Relaxed structures from a DFT study of interstitial H in amorphous In-Ga-Zn oxide (In:Ga:Zn = 1:4:1)

They can include metastable forms and reference structures, such as a clean host or a free molecule. Learned potentials proposed many of the starting structures, and made any amorphous part.

A periodic cell (Ga48HIn12O102Zn12, charge +1), relaxed in HSE06:
175
Lattice="12.8 0 0 0 12.8 0 0 0 12.8" pbc="T T T"
O 8.535 0.029 0.033
O 7.453 4.597 0.188
O 5.463 0.12 0.274
O 0.028 3.928 0.331
Zn 11.958 5.699 0.263
O 11.103 10.777 0.291
O 4.908 3.93 0.4
O 2.725 5.979 0.367
O 8.473 9.947 0.383
O 11.788 1.268 0.602
Ga 5.361 2.008 0.566
O 9.57 3.001 0.612
Ga 1.73 10.715 0.573
In 7.006 11.458 0.636
Zn 1.692 7.641 0.854
Ga 2.667 0.829 1.18
O 10.315 5.594 1.201
Zn 8.718 1.41 1.301
Zn 1.457 4.676 1.336
O 10.791 8.392 1.305
Ga 4.341 8.818 1.288
O 7.888 6.911 1.445
O 2.585 9.22 1.608
Ga 9.858 10.027 1.62
O 2.9 11.886 1.629
O 6.816 2.193 1.738
In 4.244 5.386 1.765
O 0.374 6.491 1.774
O 5.739 9.98 1.757
O 4.102 1.681 2.013
Ga 7.087 4.088 1.956
Ga 9.599 7.156 2.047
O 4.979 7.28 2.04
O 1.469 1.845 2.142
Ga 10.098 4.006 2.057
Ga 12.452 1.781 2.238
O 0.548 11.12 2.385
Zn 6.783 8.06 2.488
O 7.134 12.082 2.65
O 2.642 4.412 2.882
O 8.786 8.867 2.918
O 11.556 3.264 2.951
O 10.14 11.262 2.99
O 9.349 1.192 3.144
O 8.558 4.12 3.073
O 5.7 4.604 3.075
In 5.669 0.938 3.244
Ga 2.132 11.509 3.262
Ga 12.389 6.985 3.359
Ga 11.903 11.471 3.449
Ga 6.039 10.642 3.545
O 12.091 0.603 3.652
O 10.55 6.664 3.663
In 2.65 2.401 3.906
O 0.091 8.65 3.939
Ga 8.472 12.498 3.959
O 6.099 8.883 4.191
O 4.965 11.987 4.194
O 3.031 7.33 4.341
O 2.838 10.258 4.392
O 2.193 0.143 4.522
Ga 10.629 1.269 4.506
Zn 8.307 2.838 4.505
Zn 12.362 4.087 4.509
Zn 2.268 5.544 4.487
Ga 1.875 8.722 4.534
O 4.643 2.354 4.636
Ga 8.854 9.398 4.639
O 7.231 1.137 4.657
O 0.34 5.865 4.662
O 7.707 10.9 4.842
Ga 5.228 4.239 4.853
O 1.021 2.933 5.095
O 12.596 11.166 5.146
In 4.869 7.676 5.272
Ga 9.943 6.676 5.413
O 10.438 9.801 5.421
O 10.127 2.724 5.459
O 9.688 12.786 5.519
O 5.941 5.936 5.585
O 8.483 7.798 5.624
O 3.545 4.609 5.693
Ga 12.172 9.239 5.72
O 6.791 3.54 5.771
Ga 0.861 12.543 5.801
In 3.726 11.61 5.866
O 9.166 5.153 6.106
In 6.013 1.592 6.338
O 11.403 7.392 6.294
O 1.119 8.753 6.26
Ga 7.346 5.168 6.499
O 11.996 4.396 6.557
O 5.332 10.427 6.618
Ga 7.054 11.101 6.652
Ga 12.67 6.148 6.837
O 0.028 0.942 6.86
Ga 0.361 2.77 6.864
Zn 10.314 11.042 6.916
O 4.349 0.479 6.975
O 3.849 8.253 7.035
O 1.913 11.527 6.973
Ga 10.151 3.712 7.061
O 7.317 0.021 7.181
Ga 9.045 0.702 7.185
O 1.696 6.235 7.214
O 8.455 10.046 7.336
Ga 2.945 4.831 7.431
Ga 8.067 8.243 7.388
Ga 2.134 8.013 7.611
O 11.937 9.978 7.719
O 8.755 2.425 7.816
O 1.757 3.431 7.925
O 6.369 7.824 7.86
Ga 5.139 9.207 8.049
O 10.246 12.531 8.148
Ga 0.861 10.7 8.239
O 11.659 2.593 8.321
O 7.349 5.302 8.334
O 5.837 2.216 8.404
O 10.178 4.796 8.627
O 9.231 7.489 8.57
Ga 4.438 0.979 8.716
O 12.442 6.977 8.666
H 7.472 10.221 8.738
O 3.961 5.337 8.817
In 11.039 8.443 8.848
Zn 5.679 6.13 8.906
O 1.734 9.249 8.946
O 6.547 10.5 8.871
In 11.904 0.612 9.036
Ga 7.477 2.322 9.262
Ga 8.826 5.817 9.337
O 0.552 12.006 9.477
O 2.957 1.616 9.599
Ga 11.431 3.918 9.584
O 4.527 8.952 9.747
Ga 1.524 3.143 9.761
O 7.816 0.66 10.026
O 0.279 4.601 9.973
O 4.988 12.593 10.018
Ga 6.742 11.887 10.084
Ga 0.451 6.423 10.223
O 2.154 7.041 10.442
O 8.473 11.106 10.531
O 7.743 3.503 10.631
O 0.395 1.899 10.657
O 10.435 9.043 10.754
In 2.679 9.076 10.85
Zn 1.601 12.79 10.923
O 10.949 0.207 11.006
O 5.602 5.723 10.957
O 2.68 3.817 11.067
O 9.04 5.783 11.149
Ga 9.157 12.729 11.119
Ga 3.692 2.328 11.151
O 10.731 3.355 11.156
In 3.533 5.717 11.155
O 7.369 8.279 11.208
Ga 5.697 9.029 11.176
O 5.479 2.35 11.425
Ga 8.76 9.53 11.4
O 12.236 6.922 11.645
O 5.972 10.844 11.609
Ga 6.184 4.115 11.674
O 2.953 11.023 11.681
Ga 4.434 12.098 11.776
Ga 9.079 4.022 11.913
Ga 12.142 2.583 12.101
O 3.037 0.934 12.177
O 4.325 8.451 12.257
In 11.791 8.877 12.337
Zn 7.735 6.663 12.357
O 1.048 9.182 12.361
O 0.778 12.154 12.574
Ga 11.783 12.362 12.574

A periodic cell (Ga48HIn12O102Zn12, charge +1), relaxed in r2SCAN:
175
Lattice="12.8 0 0 0 12.8 0 0 0 12.8" pbc="T T T"
O 8.515 12.798 0.007
O 7.447 4.571 0.197
O 5.459 0.105 0.29
Zn 11.956 5.689 0.276
O 8.489 9.947 0.299
O 11.098 10.755 0.26
O 0.004 3.906 0.37
O 4.883 3.923 0.378
O 2.704 5.97 0.374
O 11.768 1.247 0.607
Ga 5.353 2.007 0.564
O 9.57 2.971 0.63
Ga 1.731 10.713 0.573
In 6.981 11.425 0.64
Zn 1.696 7.633 0.882
Ga 2.66 0.837 1.191
O 10.314 5.572 1.218
Zn 8.723 1.368 1.311
O 10.783 8.371 1.275
Ga 4.341 8.825 1.313
Zn 1.451 4.653 1.356
O 7.884 6.893 1.434
O 2.58 9.213 1.64
Ga 9.854 10.015 1.598
O 2.902 11.89 1.625
O 6.826 2.177 1.723
In 4.237 5.378 1.776
O 0.369 6.473 1.787
O 5.745 9.987 1.758
O 4.098 1.697 2.014
Ga 7.094 4.074 1.973
Ga 9.596 7.145 2.048
O 4.986 7.268 2.023
O 1.466 1.877 2.131
Ga 10.095 3.984 2.078
Ga 12.454 1.771 2.238
O 0.543 11.127 2.363
Zn 6.78 8.021 2.484
O 7.177 12.065 2.647
O 2.63 4.421 2.908
O 8.789 8.878 2.893
O 10.14 11.292 2.934
O 11.539 3.236 2.998
O 9.362 1.188 3.143
O 8.559 4.122 3.099
O 5.701 4.584 3.081
In 5.686 0.927 3.233
Ga 2.13 11.502 3.259
Ga 12.387 6.993 3.366
Ga 11.895 11.466 3.438
Ga 6.09 10.638 3.592
O 12.114 0.598 3.659
O 10.546 6.676 3.686
In 2.666 2.398 3.923
O 0.122 8.654 3.924
Ga 8.495 12.477 3.981
O 4.954 11.981 4.147
O 6.164 8.851 4.151
O 3.107 7.334 4.389
O 2.837 10.248 4.385
O 2.205 0.152 4.51
Ga 10.651 1.298 4.493
Zn 8.292 2.845 4.529
Zn 12.397 4.11 4.495
Zn 2.313 5.571 4.52
Ga 1.907 8.693 4.543
O 4.671 2.342 4.642
Ga 8.825 9.397 4.639
O 7.253 1.134 4.652
O 0.364 5.892 4.691
Ga 5.24 4.246 4.873
O 7.718 10.911 4.898
O 1.012 2.922 5.098
O 12.621 11.173 5.132
O 10.471 9.804 5.314
Ga 9.926 6.707 5.442
In 4.939 7.771 5.386
O 10.076 2.686 5.511
O 9.749 12.772 5.52
O 5.932 5.945 5.608
O 3.544 4.559 5.707
O 8.474 7.835 5.675
Ga 12.196 9.263 5.697
O 6.8 3.546 5.799
In 3.754 11.568 5.849
Ga 0.878 12.556 5.796
O 9.159 5.166 6.119
In 6.013 1.578 6.333
O 11.391 7.414 6.34
O 1.121 8.725 6.263
O 5.363 10.298 6.426
O 11.983 4.403 6.532
Ga 7.338 5.191 6.531
Ga 12.699 6.151 6.797
Zn 10.341 11.083 6.803
O 0.012 0.938 6.862
Ga 0.347 2.777 6.866
Ga 7.056 11.065 6.861
O 4.344 0.446 6.97
O 1.927 11.536 6.973
Ga 10.145 3.734 7.071
O 3.83 8.28 7.117
O 7.337 0.055 7.173
Ga 9.063 0.727 7.16
O 1.726 6.221 7.201
O 8.611 10.093 7.389
Ga 2.967 4.822 7.45
Ga 8.069 8.338 7.46
Ga 2.115 8.003 7.654
O 11.945 10.015 7.668
O 6.354 7.854 7.819
O 8.753 2.428 7.862
O 1.746 3.438 7.928
Ga 5.145 9.289 8.075
Ga 0.864 10.715 8.235
O 10.201 12.505 8.179
O 11.648 2.609 8.317
O 5.794 2.211 8.414
O 7.324 5.297 8.371
O 10.179 4.825 8.635
O 12.497 6.972 8.648
O 9.212 7.49 8.605
Ga 4.365 0.994 8.695
In 11.057 8.417 8.731
O 6.396 10.629 8.657
O 3.992 5.315 8.844
Zn 5.67 6.21 8.901
In 11.889 0.612 9.015
O 1.705 9.26 8.974
Ga 7.441 2.298 9.259
Ga 8.806 5.819 9.358
H 8.954 10.949 9.459
O 0.543 12.012 9.484
O 2.896 1.627 9.604
Ga 11.415 3.926 9.596
Ga 1.51 3.145 9.767
O 4.545 8.878 9.768
Ga 6.587 11.869 9.932
O 7.737 0.582 10.012
O 0.267 4.591 10.001
O 4.874 12.633 10.038
Ga 0.462 6.415 10.226
O 2.17 7.028 10.419
O 8.598 11.026 10.368
O 0.377 1.889 10.668
O 7.749 3.448 10.652
O 10.472 9.02 10.689
Zn 1.575 0.045 10.912
In 2.691 9.061 10.86
O 10.911 0.202 10.995
O 5.649 5.745 10.984
O 2.666 3.819 11.083
Ga 9.116 12.791 11.107
Ga 3.683 2.329 11.152
O 10.714 3.334 11.161
In 3.558 5.715 11.17
O 9.028 5.77 11.172
O 7.372 8.232 11.17
Ga 5.709 9.016 11.185
O 5.477 2.326 11.412
Ga 8.802 9.4 11.372
O 6.046 10.858 11.52
O 12.237 6.892 11.649
Ga 6.184 4.095 11.664
O 2.977 10.987 11.73
Ga 4.41 12.114 11.798
Ga 9.078 4.008 11.936
Ga 12.128 2.573 12.113
O 3.028 0.927 12.179
O 4.347 8.448 12.283
In 11.809 8.861 12.309
Zn 7.662 6.612 12.353
O 1.066 9.158 12.375
O 0.771 12.143 12.545
Ga 11.772 12.347 12.563

A periodic cell (Ga48HIn12O102Zn12, charge +1), relaxed in HSE06:
175
Lattice="12.8 0 0 0 12.8 0 0 0 12.8" pbc="T T T"
O 8.493 0.007 0.001
O 7.455 4.569 0.194
O 5.447 0.096 0.287
Zn 11.954 5.697 0.287
O 8.49 9.975 0.307
O 11.098 10.759 0.253
O 0.013 3.916 0.363
O 4.917 3.922 0.414
O 2.724 5.968 0.372
O 11.79 1.249 0.597
Ga 5.348 1.996 0.569
O 9.569 2.97 0.62
Ga 1.742 10.708 0.561
In 6.973 11.433 0.647
Zn 1.702 7.635 0.869
Ga 2.659 0.835 1.189
O 10.32 5.579 1.237
Zn 8.708 1.375 1.31
Zn 1.459 4.672 1.348
O 10.773 8.38 1.264
Ga 4.349 8.825 1.303
O 7.897 6.911 1.431
O 2.591 9.216 1.618
Ga 9.858 10.02 1.599
O 2.887 11.892 1.624
O 6.812 2.168 1.73
In 4.243 5.38 1.776
O 0.376 6.486 1.791
O 5.751 9.983 1.761
O 4.098 1.683 2.013
Ga 7.073 4.061 1.962
O 4.983 7.267 2.012
O 1.466 1.863 2.14
Ga 10.086 3.983 2.067
Ga 9.601 7.155 2.055
Ga 12.452 1.771 2.236
O 0.541 11.123 2.376
Zn 6.778 8.026 2.484
O 7.156 12.068 2.653
O 2.64 4.42 2.901
O 8.792 8.879 2.901
O 10.152 11.274 2.942
O 11.535 3.236 2.982
O 9.34 1.173 3.146
O 8.545 4.102 3.077
O 5.701 4.594 3.087
In 5.667 0.924 3.242
Ga 2.124 11.506 3.258
Ga 12.394 6.986 3.376
Ga 11.899 11.468 3.446
Ga 6.082 10.635 3.594
O 12.092 0.602 3.651
O 10.552 6.69 3.688
In 2.657 2.401 3.919
O 0.129 8.642 3.94
Ga 8.46 12.486 3.995
O 4.949 11.979 4.149
O 6.135 8.852 4.155
O 3.097 7.34 4.395
O 2.83 10.26 4.387
O 2.195 0.151 4.51
Ga 10.629 1.287 4.485
Zn 8.285 2.846 4.524
Zn 12.392 4.091 4.499
Zn 2.309 5.57 4.51
Ga 1.909 8.706 4.549
O 4.652 2.35 4.638
Ga 8.836 9.407 4.639
O 7.228 1.141 4.651
O 0.361 5.872 4.683
Ga 5.234 4.248 4.872
O 7.712 10.906 4.892
O 1.021 2.921 5.102
O 12.61 11.178 5.144
O 10.477 9.793 5.329
Ga 9.931 6.716 5.441
In 4.929 7.751 5.37
O 10.08 2.691 5.496
O 9.727 12.779 5.52
O 5.936 5.947 5.607
O 3.549 4.58 5.712
O 8.486 7.843 5.678
Ga 12.199 9.252 5.703
O 6.789 3.547 5.798
In 3.756 11.573 5.849
Ga 0.884 12.547 5.802
O 9.16 5.172 6.113
In 6.006 1.582 6.332
O 11.408 7.402 6.328
O 1.132 8.747 6.269
O 5.354 10.322 6.448
O 11.989 4.391 6.544
Ga 7.34 5.19 6.522
Ga 12.691 6.141 6.816
Zn 10.345 11.073 6.809
O 0.031 0.937 6.866
Ga 0.358 2.77 6.869
Ga 7.05 11.07 6.868
O 4.346 0.453 6.965
O 1.934 11.529 6.973
Ga 10.144 3.732 7.058
O 3.853 8.268 7.107
O 7.332 0.06 7.158
Ga 9.057 0.718 7.164
O 1.713 6.234 7.21
Ga 2.957 4.834 7.447
O 8.601 10.098 7.379
Ga 8.079 8.341 7.46
Ga 2.135 8.013 7.637
O 11.95 9.998 7.688
O 6.374 7.861 7.843
O 8.76 2.419 7.858
O 1.745 3.449 7.932
Ga 5.161 9.285 8.073
Ga 0.872 10.706 8.234
O 10.212 12.507 8.167
O 11.664 2.593 8.325
O 5.803 2.199 8.409
O 7.337 5.308 8.358
O 10.179 4.802 8.629
O 9.235 7.494 8.594
Ga 4.368 0.994 8.689
O 12.474 6.961 8.664
O 6.408 10.634 8.665
O 3.979 5.334 8.833
In 11.067 8.422 8.764
Zn 5.675 6.191 8.903
In 11.889 0.604 9.008
O 1.722 9.254 8.968
Ga 7.448 2.287 9.254
Ga 8.823 5.822 9.338
H 8.951 10.946 9.467
O 0.542 12.017 9.467
O 2.905 1.635 9.594
Ga 11.419 3.912 9.59
Ga 1.509 3.151 9.768
O 4.548 8.903 9.765
Ga 6.584 11.872 9.936
O 7.747 0.571 10.003
O 0.263 4.593 10.001
O 4.876 12.641 10.037
Ga 0.456 6.416 10.236
O 2.162 7.029 10.446
O 8.608 11.024 10.375
O 0.386 1.897 10.673
O 7.735 3.422 10.658
O 10.471 9.016 10.707
Zn 1.559 0.048 10.911
In 2.699 9.06 10.857
O 10.908 0.197 10.991
O 5.621 5.716 10.979
Ga 3.675 2.318 11.147
O 2.675 3.817 11.075
Ga 9.115 12.785 11.113
O 10.721 3.334 11.159
In 3.547 5.71 11.16
O 9.019 5.748 11.15
O 7.377 8.245 11.19
Ga 5.715 9.028 11.178
O 5.457 2.333 11.434
Ga 8.804 9.412 11.39
O 6.051 10.866 11.52
Ga 6.18 4.092 11.679
O 12.241 6.903 11.659
O 2.981 10.982 11.724
Ga 4.409 12.111 11.79
Ga 9.07 3.99 11.918
Ga 12.137 2.584 12.113
O 3.02 0.928 12.179
O 4.356 8.465 12.274
In 11.813 8.869 12.318
Zn 7.695 6.611 12.357
O 1.064 9.162 12.365
O 0.768 12.127 12.537
Ga 11.775 12.348 12.557

A periodic cell (Ga48HIn12O102Zn12, charge +1), relaxed in r2SCAN:
175
Lattice="12.8 0 0 0 12.8 0 0 0 12.8" pbc="T T T"
O 7.474 4.556 0.155
O 5.492 0.086 0.273
O 0.023 3.928 0.338
O 4.908 3.942 0.346
Zn 11.966 5.71 0.26
O 8.514 9.923 0.293
O 11.137 10.751 0.26
O 2.71 5.975 0.372
Ga 5.383 1.998 0.532
O 11.809 1.27 0.582
O 9.599 2.969 0.592
Ga 1.707 10.7 0.635
In 7.023 11.418 0.623
Zn 1.702 7.636 0.885
Ga 2.69 0.828 1.162
O 10.33 5.582 1.206
Zn 8.743 1.365 1.257
O 10.8 8.362 1.269
Ga 4.341 8.821 1.317
Zn 1.453 4.66 1.352
O 7.883 6.873 1.415
O 2.587 9.215 1.64
Ga 9.877 10.009 1.589
O 2.936 11.885 1.631
O 6.848 2.172 1.694
In 4.25 5.371 1.758
O 0.365 6.499 1.79
O 5.764 9.961 1.764
Ga 7.106 4.067 1.933
O 4.127 1.703 1.969
Ga 10.108 3.981 2.043
Ga 9.595 7.143 2.037
O 1.508 1.87 2.127
O 4.96 7.276 2.082
Ga 12.492 1.791 2.208
Zn 6.775 8.028 2.433
O 0.603 11.091 2.386
O 7.176 12.054 2.64
O 2.631 4.437 2.901
O 8.788 8.861 2.882
O 10.177 11.291 2.907
O 11.564 3.249 2.954
O 9.361 1.198 3.092
O 8.571 4.126 3.061
O 5.712 4.569 3.051
In 5.68 0.925 3.21
Ga 2.193 11.515 3.278
Ga 12.368 7.04 3.359
Ga 11.933 11.474 3.398
O 12.14 0.597 3.61
Ga 6.076 10.652 3.577
O 10.536 6.678 3.686
In 2.658 2.412 3.934
O 0.041 8.687 4.003
Ga 8.498 12.494 3.959
O 4.907 11.972 4.113
O 6.269 8.851 4.174
Ga 10.663 1.292 4.428
O 3.053 7.39 4.435
O 2.813 10.237 4.428
Zn 8.314 2.849 4.495
Zn 12.366 4.123 4.479
Zn 2.313 5.604 4.498
O 2.184 0.134 4.554
O 7.258 1.136 4.622
O 4.665 2.324 4.621
Ga 1.82 8.726 4.632
Ga 8.591 9.31 4.633
O 0.349 5.922 4.677
Ga 5.231 4.235 4.837
O 7.686 10.934 4.897
O 0.986 2.931 5.074
O 12.539 11.167 5.146
O 10.328 9.82 5.269
O 10.127 2.702 5.441
Ga 9.919 6.672 5.437
In 4.922 7.805 5.375
O 9.778 12.763 5.437
H 10.263 10.775 5.464
O 5.9 5.951 5.578
O 6.797 3.546 5.746
O 3.529 4.535 5.661
O 8.449 7.772 5.699
Ga 12.087 9.35 5.814
Ga 0.842 12.517 5.83
In 3.731 11.565 5.871
O 9.147 5.136 6.094
In 6.059 1.566 6.32
O 11.341 7.445 6.368
O 1.019 8.76 6.353
O 5.347 10.266 6.383
O 11.972 4.431 6.494
Ga 7.32 5.187 6.483
Ga 12.718 6.167 6.718
Ga 0.343 2.788 6.845
Ga 7.03 11.054 6.834
O 0.058 0.944 6.903
O 4.402 0.41 6.968
Ga 10.147 3.704 7.045
O 1.873 11.476 6.999
Ga 9.141 0.673 7.067
O 1.75 6.233 7.123
O 3.781 8.326 7.108
O 7.402 0.023 7.155
Ga 2.964 4.814 7.409
O 8.558 9.999 7.351
Ga 8.02 8.255 7.493
Ga 2.088 7.995 7.682
O 8.775 2.401 7.761
O 6.291 7.826 7.8
O 11.786 9.995 7.811
O 1.743 3.447 7.905
Ga 5.115 9.29 8.072
O 11.67 2.649 8.278
O 7.292 5.281 8.322
Ga 0.79 10.668 8.272
O 10.233 12.685 8.301
O 5.852 2.201 8.379
Zn 9.816 10.872 8.523
O 10.171 4.817 8.61
O 12.563 6.879 8.617
O 9.164 7.425 8.633
O 6.361 10.631 8.613
Ga 4.449 0.968 8.695
In 11.064 8.215 8.746
O 3.966 5.297 8.818
Zn 5.639 6.185 8.872
O 1.652 9.225 9.017
In 11.993 0.687 9.064
Ga 7.512 2.27 9.209
Ga 8.757 5.73 9.356
O 0.545 11.976 9.525
O 2.966 1.631 9.559
Ga 11.441 3.958 9.563
Ga 1.554 3.125 9.742
O 4.54 8.868 9.772
Ga 6.725 11.812 9.921
O 7.776 0.605 10.025
O 0.3 4.567 10.024
O 4.985 12.619 10.025
Ga 0.509 6.382 10.233
O 8.639 11.038 10.283
O 2.201 7.016 10.433
O 0.404 1.883 10.63
O 7.784 3.492 10.565
O 10.481 9.053 10.629
O 5.654 5.74 10.94
In 2.697 9.061 10.876
Zn 1.671 12.672 10.941
O 10.959 0.186 11.005
Ga 3.716 2.305 11.126
O 10.74 3.329 11.119
O 2.69 3.793 11.079
Ga 9.16 12.722 11.069
In 3.574 5.685 11.177
O 9.07 5.761 11.157
O 7.398 8.236 11.151
Ga 5.722 8.987 11.179
Ga 8.789 9.483 11.312
O 5.513 2.329 11.397
O 6.077 10.821 11.516
Ga 6.21 4.099 11.624
O 12.227 6.899 11.603
O 2.983 11.026 11.665
Ga 4.483 12.086 11.753
Ga 9.101 3.99 11.898
Ga 12.16 2.585 12.076
O 3.058 0.911 12.151
Zn 7.734 6.629 12.328
O 4.357 8.449 12.292
In 11.801 8.868 12.275
O 1.067 9.164 12.384
O 0.801 12.15 12.606
Ga 11.797 12.357 12.564
O 8.563 12.771 12.789

A periodic cell (Ga48HIn12O102Zn12, charge +1), relaxed in HSE06:
175
Lattice="12.8 0 0 0 12.8 0 0 0 12.8" pbc="T T T"
O 7.479 4.558 0.156
O 5.474 0.072 0.262
O 0.026 3.927 0.334
Zn 11.961 5.711 0.273
O 8.519 9.958 0.298
O 11.149 10.751 0.257
O 4.95 3.934 0.402
O 2.729 5.962 0.365
Ga 5.368 1.98 0.539
O 11.831 1.271 0.562
O 9.593 2.966 0.579
In 7.009 11.424 0.633
Ga 1.627 10.663 0.727
Zn 1.708 7.617 0.867
Ga 2.68 0.799 1.149
O 10.33 5.585 1.224
Zn 8.717 1.376 1.255
Zn 1.462 4.669 1.336
O 10.79 8.369 1.256
Ga 4.337 8.831 1.319
O 7.896 6.899 1.415
Ga 9.883 10.014 1.588
O 2.91 11.859 1.63
O 6.824 2.158 1.703
O 2.579 9.19 1.655
In 4.253 5.374 1.76
O 0.367 6.502 1.796
O 5.759 9.966 1.769
Ga 7.071 4.052 1.921
O 4.116 1.665 1.966
Ga 10.09 3.978 2.031
Ga 9.599 7.151 2.043
O 4.958 7.275 2.048
O 1.506 1.841 2.129
Ga 12.488 1.795 2.195
Zn 6.768 8.028 2.442
O 0.611 11.072 2.427
O 7.152 12.056 2.649
O 11.551 3.243 2.94
O 2.636 4.432 2.892
O 8.794 8.868 2.89
O 10.194 11.272 2.914
O 8.548 4.104 3.036
O 9.335 1.183 3.088
O 5.708 4.587 3.062
In 5.657 0.921 3.223
Ga 2.21 11.529 3.301
Ga 12.375 7.033 3.369
Ga 11.933 11.482 3.419
O 12.116 0.602 3.59
Ga 6.064 10.645 3.583
O 10.541 6.692 3.688
In 2.648 2.413 3.919
O 0.05 8.676 4.016
Ga 8.461 12.507 3.972
O 4.897 11.968 4.118
O 6.217 8.85 4.173
Ga 10.64 1.295 4.405
O 3.047 7.389 4.436
O 2.816 10.247 4.444
Zn 8.304 2.858 4.494
Zn 12.361 4.108 4.478
Zn 2.307 5.598 4.49
O 2.181 0.138 4.563
O 7.233 1.144 4.621
O 4.645 2.336 4.611
Ga 1.828 8.733 4.625
Ga 8.638 9.338 4.632
O 0.346 5.906 4.674
Ga 5.225 4.238 4.84
O 7.681 10.925 4.893
O 0.993 2.93 5.07
O 12.55 11.177 5.159
O 10.35 9.846 5.291
O 10.127 2.709 5.424
Ga 9.923 6.68 5.436
In 4.912 7.778 5.363
O 9.762 12.778 5.427
H 10.291 10.795 5.489
O 5.908 5.951 5.584
O 6.786 3.546 5.748
O 3.534 4.56 5.671
O 8.47 7.8 5.692
Ga 12.104 9.345 5.822
Ga 0.858 12.514 5.85
In 3.743 11.568 5.886
O 9.146 5.147 6.092
In 6.061 1.57 6.321
O 1.041 8.779 6.348
O 11.357 7.442 6.355
O 5.348 10.292 6.411
O 11.977 4.426 6.495
Ga 7.321 5.181 6.486
Ga 12.712 6.162 6.726
Ga 0.354 2.789 6.843
Ga 7.034 11.058 6.841
O 0.097 0.948 6.922
O 4.411 0.424 6.96
Ga 10.153 3.701 7.036
O 1.89 11.474 7.01
O 7.41 0.025 7.14
Ga 9.149 0.672 7.068
O 1.736 6.248 7.134
O 3.812 8.312 7.099
O 8.562 10.009 7.35
Ga 2.954 4.83 7.408
Ga 8.036 8.264 7.484
Ga 2.113 8.007 7.659
O 8.784 2.396 7.754
O 6.318 7.827 7.814
O 11.807 9.975 7.816
O 1.738 3.466 7.905
Ga 5.139 9.281 8.073
O 11.667 2.643 8.265
O 7.303 5.288 8.322
Ga 0.801 10.654 8.271
O 10.265 12.683 8.274
O 5.87 2.203 8.367
Zn 9.796 10.892 8.54
O 10.172 4.801 8.603
O 12.539 6.875 8.629
O 9.188 7.433 8.614
O 6.383 10.625 8.624
Ga 4.459 0.987 8.684
O 3.949 5.325 8.814
In 11.073 8.229 8.763
Zn 5.646 6.173 8.883
O 1.674 9.214 9.009
In 12.005 0.69 9.063
Ga 7.524 2.266 9.202
Ga 8.778 5.743 9.335
O 2.983 1.66 9.534
O 0.533 11.965 9.514
Ga 11.446 3.944 9.554
Ga 1.549 3.129 9.738
O 4.552 8.861 9.768
Ga 6.738 11.819 9.915
O 7.802 0.597 10.003
O 0.296 4.575 10.017
O 5.014 12.646 10.008
Ga 0.497 6.387 10.237
O 8.654 11.04 10.292
O 2.183 7.025 10.476
O 0.379 1.906 10.603
O 7.762 3.457 10.584
O 10.477 9.044 10.643
O 5.62 5.709 10.947
In 2.706 9.066 10.875
O 10.955 0.177 11.003
Zn 1.692 12.539 10.95
Ga 3.691 2.286 11.123
O 10.739 3.337 11.114
O 2.684 3.787 11.079
O 9.05 5.742 11.137
Ga 9.157 12.721 11.083
In 3.553 5.673 11.151
O 7.398 8.251 11.178
Ga 5.725 9.005 11.175
Ga 8.789 9.492 11.327
O 5.477 2.336 11.424
O 6.091 10.834 11.505
Ga 6.201 4.09 11.646
O 12.231 6.906 11.617
O 3.001 11.047 11.554
Ga 4.497 12.085 11.718
Ga 9.088 3.976 11.88
O 3.037 0.899 12.145
Ga 12.162 2.595 12.064
Zn 7.753 6.625 12.334
O 4.351 8.509 12.291
In 11.799 8.866 12.278
O 1.062 9.173 12.396
O 0.8 12.113 12.628
Ga 11.802 12.356 12.552
O 8.532 12.783 12.785
